Relaxed surfaces of Pt2SnSb (P-6m2)

Miller indices refer to the conventional cell with roughly a = 4.2 Å, c = 5.5 Å. A slab's termination, or an adsorbate's site, needn't be the most stable one. Unless it was free, the lattice is the bulk crystal's, which may come from another functional.

A (10-10) slab (4 Pt, 2 Sb and 2 Sn atoms), relaxed in RPBE with the first 4 atoms held:
8
Lattice="4.2302 0 0 0 5.5609 0 0 0 20.3858" pbc="T T F"
Sb 0 2.78 6.046
Pt 2.115 1.382 7.216
Pt 2.115 4.178 7.216
Sn 0 0 8.332
Sb 2.115 2.78 9.649
Pt 0 1.387 10.703
Pt 0 4.174 10.703
Sn 2.115 0 11.898

A (10-10) slab with C added as an adsorbate (1 C, 8 Pt, 4 Sb and 4 Sn atoms), relaxed in RPBE with the first 8 atoms held:
17
Lattice="4.2302 5.5609 0 -4.2302 5.5609 0 0 0 20.3858" pbc="T T F"
Sb 0 2.78 6.046
Sb 0 8.341 6.046
Pt -2.115 4.178 7.216
Pt 2.115 4.178 7.216
Pt -2.115 6.943 7.216
Pt 2.115 6.943 7.216
Sn 0 0 8.332
Sn 0 5.561 8.332
Sb -2.115 2.78 9.631
Sb 2.114 2.78 9.632
Pt -0.001 1.432 10.738
Pt 0.001 4.189 10.708
Pt -0.001 6.933 10.707
Pt 0.001 9.689 10.737
C 4.223 5.559 12.14
Sn -1.961 5.558 12.306
Sn 1.951 5.565 12.308

A (10-10) slab with C added as an adsorbate (1 C, 8 Pt, 4 Sb and 4 Sn atoms), relaxed in RPBE with the first 8 atoms held:
17
Lattice="4.2302 5.5609 0 -4.2302 5.5609 0 0 0 20.3858" pbc="T T F"
Sb 0 2.78 6.046
Sb 0 8.341 6.046
Pt -2.115 4.178 7.216
Pt 2.115 4.178 7.216
Pt -2.115 6.943 7.216
Pt 2.115 6.943 7.216
Sn 0 0 8.332
Sn 0 5.561 8.332
Sb 2.115 2.897 9.534
Sb 2.115 8.164 9.72
Pt 0.021 4.113 10.725
Pt -0.021 9.674 10.725
Pt 0.315 1.31 10.892
Pt -0.315 6.871 10.891
C -2.115 6.742 11.65
Sn 2.115 5.586 11.838
Sn -2.115 4.588 12.435

A (10-10) slab (8 Pt, 4 Sb and 4 Sn atoms), relaxed in RPBE with the first 8 atoms held:
16
Lattice="4.2302 5.5609 0 -4.2302 5.5609 0 0 0 20.3858" pbc="T T F"
Sb 0 2.78 6.046
Sb 0 8.341 6.046
Pt -2.115 4.178 7.216
Pt 2.115 4.178 7.216
Pt -2.115 6.943 7.216
Pt 2.115 6.943 7.216
Sn 0 0 8.332
Sn 0 5.561 8.332
Sb -2.115 2.78 9.642
Sb 2.115 2.78 9.642
Pt 0 1.39 10.699
Pt 0 4.17 10.698
Pt 0 6.951 10.698
Pt 0 9.731 10.699
Sn -2.115 5.561 11.877
Sn 2.114 5.561 11.877

A (10-10) slab with CH3 added as an adsorbate (1 C, 3 H, 8 Pt, 4 Sb and 4 Sn atoms), relaxed in RPBE with the first 8 atoms held:
20
Lattice="4.2302 5.5609 0 -4.2302 5.5609 0 0 0 20.3858" pbc="T T F"
Sb 0 2.78 6.046
Sb 0 8.341 6.046
Pt -2.115 4.178 7.216
Pt 2.115 4.178 7.216
Pt -2.115 6.943 7.216
Pt 2.115 6.943 7.216
Sn 0 0 8.332
Sn 0 5.561 8.332
Sb 2.118 2.809 9.635
Sb 2.118 8.318 9.635
Pt 0.011 1.399 10.722
Pt -0.006 4.166 10.725
Pt -0.006 6.96 10.722
Pt 0.011 9.727 10.726
Sn -2.111 5.563 11.837
Sn 2.118 5.563 11.867
C -2.1 5.584 14.045
H -2.19 4.554 14.411
H -1.156 6.025 14.387
H -2.948 6.184 14.396

A (10-10) slab with CH3 added as an adsorbate (1 C, 3 H, 8 Pt, 4 Sb and 4 Sn atoms), relaxed in RPBE with the first 8 atoms held:
20
Lattice="4.2302 5.5609 0 -4.2302 5.5609 0 0 0 20.3858" pbc="T T F"
Sn -2.115 5.561 6.03
Sn 2.115 5.561 6.03
Pt 0 1.395 7.206
Pt 0 4.166 7.206
Pt 0 6.956 7.206
Pt 0 9.727 7.206
Sb -2.115 2.78 8.332
Sb 2.115 2.78 8.332
Sn 0 5.579 9.62
Sn 0 11.101 9.62
Pt -2.138 4.181 10.726
Pt 2.138 4.181 10.726
Pt -2.095 6.939 10.725
Pt 2.095 6.939 10.725
Sb 0 2.776 11.784
Sb 0 8.338 11.892
C 0 2.711 13.987
H 0 1.659 14.297
H -0.902 3.221 14.343
H 0.902 3.221 14.343
